Relaxed structures from a DFT study of an O vacancy near the interface of HfO2/SiO2 on Si0.5Ge0.5(001) strained to Si

They can include metastable forms and reference structures, such as a clean host or a free molecule. Learned potentials proposed many of the starting structures, and made any amorphous part.

A reaction's end (Ge40H6Hf33O129Si82), relaxed in HSE06:
290
Lattice="10.8885 0 0 0 10.8885 0 1.0953 -0.3708 38.3968" pbc="T T T"
O 2.809 2.681 0.03
O 8.267 8.07 0.081
Si 3.992 3.792 0.186
Si 1.92 6.993 0.248
Si 9.421 9.208 0.163
Si 3.981 9.38 0.247
Si 1.557 1.673 0.276
Si 7.434 1.745 0.444
Si 7.17 6.911 0.357
Si 9.057 3.548 0.462
Si 2.778 0.028 1.512
Si 0.149 8.03 1.454
Ge 5.544 8.154 1.538
Si 5.591 2.672 1.562
Si 2.965 5.419 1.581
Si 8.417 10.861 1.58
Ge 10.906 2.719 1.68
Si 8.248 5.345 1.695
Si 4.194 1.309 2.927
Si 9.702 6.717 2.95
Ge 1.481 9.445 2.894
Ge 1.49 4.126 2.981
Ge 4.253 6.769 3.034
Ge 6.954 9.53 2.951
Ge 9.69 1.246 3.116
Ge 6.868 4.018 3.075
Si 2.847 2.67 4.309
Si 8.316 8.091 4.301
Si 8.294 2.659 4.425
Si 10.989 5.409 4.415
Si 2.856 8.148 4.363
Si 5.516 10.833 4.353
Ge 5.559 5.405 4.5
Ge 0.188 10.757 4.46
Ge 1.543 1.334 5.807
Ge 6.911 1.278 5.765
Ge 4.115 4.013 5.806
Si 9.652 4.018 5.797
Ge 1.499 6.768 5.763
Ge 6.989 6.794 5.826
Ge 9.601 9.424 5.798
Si 4.202 9.473 5.782
Si 2.877 -0.062 7.191
Si 8.278 -0.059 7.181
Si 10.98 2.648 7.189
Ge 5.541 2.654 7.184
Si 2.825 5.423 7.199
Si 8.312 5.364 7.194
Si 5.536 8.112 7.194
Ge 10.992 8.076 7.218
Ge 4.192 1.297 8.63
Si 9.621 1.282 8.573
Ge 1.475 4.032 8.57
Ge 6.924 4.023 8.605
Si 4.19 6.737 8.588
Ge 9.601 6.723 8.645
Ge 6.947 9.449 8.586
Ge 1.486 9.482 8.597
Ge 5.598 -0.069 10.025
Si 8.266 2.607 9.98
Si 2.862 2.722 9.983
Ge 10.979 5.349 10.041
Si 5.519 5.371 9.984
Si 2.853 8.097 9.973
Si 8.272 8.11 10.05
Si 10.917 10.782 9.964
Ge 1.461 1.284 11.226
Si 4.218 4.031 11.42
Ge 9.54 3.989 11.418
Ge 6.877 6.718 11.406
Ge 1.452 6.797 11.4
Ge 4.214 9.435 11.403
Ge 6.968 1.27 11.497
Si 9.603 9.458 11.457
Si 2.834 0 12.636
Ge 10.949 2.53 12.699
Si 2.834 5.422 12.727
Si 5.536 2.628 12.829
Si 8.214 5.38 12.835
Si 10.94 8.109 12.845
Ge 5.553 8.077 12.917
Si 8.255 10.717 12.949
Ge 1.466 3.988 13.963
Si 4.173 1.219 14.128
Ge 1.535 9.536 14.058
Si 9.552 6.752 14.226
Ge 9.684 1.171 14.28
Ge 6.901 3.949 14.266
Ge 3.997 6.774 14.3
Ge 6.97 9.355 14.52
H 6.72 6.705 15.02
Si 2.609 2.478 15.332
Si 10.831 5.152 15.298
Si 5.715 5.662 15.4
Si 8.66 2.883 15.495
Si 3.219 8.721 15.511
Si 5.006 10.351 15.485
Si 0.533 0.154 15.556
O 1.525 1.401 15.905
O 9.746 4.047 15.896
Si 8.323 7.831 16.001
H 0.716 5.776 16.391
O 3.108 3.304 16.644
H 7.394 7.017 16.802
H 5.196 -0.054 16.883
O 8.195 2.165 16.881
O 5.452 5.665 17.015
O 2.545 8.665 17.029
O 11.294 10.289 17.001
O 9.309 8.277 17.266
Si 1.428 9.432 17.937
Si 2.698 3.48 18.202
O 6.576 3.655 18.179
Si 7.941 2.803 18.344
O 10.194 6.022 18.346
O 1.175 4.069 18.351
Si 5.463 4.802 18.375
Si 10.003 7.616 18.577
O 0.552 8.339 18.746
O 9.322 3.576 18.75
O 3.936 4.388 18.759
O 2.82 2.057 18.937
Si 10.616 4.571 18.952
O 2.184 10.389 18.997
O 7.525 1.659 19.38
O 6.041 5.659 19.617
Si 2.223 0.879 19.851
O 9.13 7.825 19.96
O 0.701 1.336 20.212
O 6.774 10.158 20.306
O 10.814 4.751 20.533
Si 7.646 0.623 20.598
O 9.249 0.337 20.722
Si 6.46 5.254 21.129
O 3.076 0.688 21.2
Si 10.509 1.095 21.363
O 7.9 4.594 21.405
Si 9.278 8.047 21.562
Hf 6.081 8.873 21.62
O 5.345 4.23 21.745
O 6.452 6.721 21.837
O 7.217 1.233 22.018
O 3.32 5.827 21.993
O 10.421 9.015 21.976
Hf 9.796 4.519 22.144
O 10.124 2.467 22.216
O 4.241 8.291 22.205
O 9.396 6.627 22.393
O 7.926 8.612 22.368
O 2.932 3.215 22.511
Si 3.962 4.44 22.522
O 1.641 7.78 22.468
O 11.152 0.342 22.646
Si 3.098 7.258 22.694
O 5.498 10.318 22.915
Hf 3.233 1.102 23.122
O 11.353 4.859 23.474
Hf 0.786 9.3 23.464
O 2.686 10.023 23.609
Hf 7.651 6.685 23.653
Hf 6.667 0.892 23.886
O 4.983 1.996 23.92
O 1.669 1.879 24.053
O 3.917 4.672 24.174
O 6.546 5.061 24.152
Hf 10.519 1.602 24.263
O 8.491 2.044 24.349
O 8.93 4.917 24.267
O 3.424 7.276 24.368
O 5.958 7.658 24.384
Hf 1.925 3.887 24.505
Hf 4.524 9.246 24.458
O 11.539 7.88 24.984
O 10.713 -0.22 25.05
Hf 10.497 6.084 25.055
O 8.801 7.486 25.113
O 6.299 10.195 25.235
Hf 7.579 3.662 25.346
Hf 5.119 5.971 25.32
O 3.795 0.383 25.405
O 11.079 3.116 25.582
O 1.449 5.536 25.782
O 6.657 1.72 25.878
Hf 4.618 2.236 26.057
O 2.793 3.057 26.216
O 5.662 4.057 26.256
Hf 2.229 7.365 26.337
O 3.782 8.823 26.357
O 6.773 6.305 26.659
O 3.825 6.072 26.833
O 9.857 6.032 26.93
O 8.686 9.804 26.854
Hf 6.902 -0.213 27.099
Hf 8.372 7.615 27.114
Hf 10.603 10.474 27.108
O 1.532 0.815 27.176
O 8.058 3.791 27.246
O 1.349 9.16 27.201
Hf 3.092 10.512 27.247
O 10.001 1.498 27.371
Hf 1.001 2.749 27.479
O 4.768 0.928 27.687
O 6.582 8.851 27.896
Hf 6.576 4.947 28.223
O 2.011 6.938 28.393
O 10.039 7.957 28.358
O 7.335 1.167 28.525
O 10.456 3.947 28.531
O 2.307 3.812 28.641
Hf 8.942 2.531 28.714
O 4.974 3.697 28.777
Hf 3.438 5.497 28.812
O 8.089 6.2 28.873
Hf 10.02 5.885 29.076
O 5.278 6.418 29.171
O 2.832 9.752 29.207
O 10.688 10.358 29.186
Hf 0.891 8.538 29.306
Hf 5.662 1.911 29.533
O 0.978 1.893 29.679
O 7.355 3.488 29.741
Hf 5.825 8.353 29.717
O 5.472 10.505 29.978
O 3.793 1.534 30.223
O 11.13 6.955 30.441
Hf 2.413 2.991 30.521
O 9.33 1.897 30.6
O 2.959 5.126 30.695
O 7.429 8.209 30.704
Hf 10.949 0.506 30.906
Hf 3.682 10.393 30.853
O 9.59 4.668 31.082
O 4.472 8.502 31.225
O 0.938 9.376 31.214
O 5.903 2.519 31.578
Hf 7.982 3.255 31.731
O 1.998 0.86 31.917
O 1.115 3.707 31.976
Si 10.633 4.507 32.293
Si 7.761 8.41 32.268
O 3.555 3.401 32.384
O 7.12 4.933 32.416
O 9.218 7.848 32.527
Hf 11.205 7.879 32.474
O 9.928 0.105 32.594
O 2.443 7.232 32.585
O 7.514 9.958 32.631
Si 4.872 2.614 32.841
Hf 2.564 5.203 32.772
O 11.288 5.823 32.942
O 7.861 1.71 32.95
O 3.262 9.851 33.022
O 6.556 7.599 33.09
Si 8.459 0.251 33.239
O 4.293 1.13 33.196
Si 2.786 0.483 33.309
O 4.775 5.965 33.26
Hf 4.102 7.965 33.291
O 9.827 3.582 33.393
Si 6.421 5.949 33.419
O 5.451 3.317 34.192
O 11.208 8.71 34.278
O 1.946 0.775 34.615
O 2.486 5.201 34.73
O 7.214 5.838 34.837
O 8.302 0.058 34.859
Si 10.019 3.416 35.056
O 3.462 7.608 35.145
O 11.538 2.863 35.416
O 8.822 2.487 35.575
O 9.665 4.89 35.592
O 9.289 7.435 35.59
O 3.507 2.503 35.666
Si 5.13 2.768 35.711
Si 10.781 8.114 35.705
O 6.223 1.548 35.814
Si 1.978 1.923 35.767
Si 8.515 6.031 35.799
Si 2.483 6.443 35.757
Si 7.834 1.226 35.868
O 11.866 6.969 36.045
O 5.447 3.732 36.987
O 10.819 9.164 36.974
O 1.88 1.195 37.209
O 2.881 5.85 37.219
O 7.892 5.919 37.292
O 8.138 0.758 37.371
H 5.677 9.558 37.399
H 10.613 3.588 37.52
O 3.942 7.904 38.242
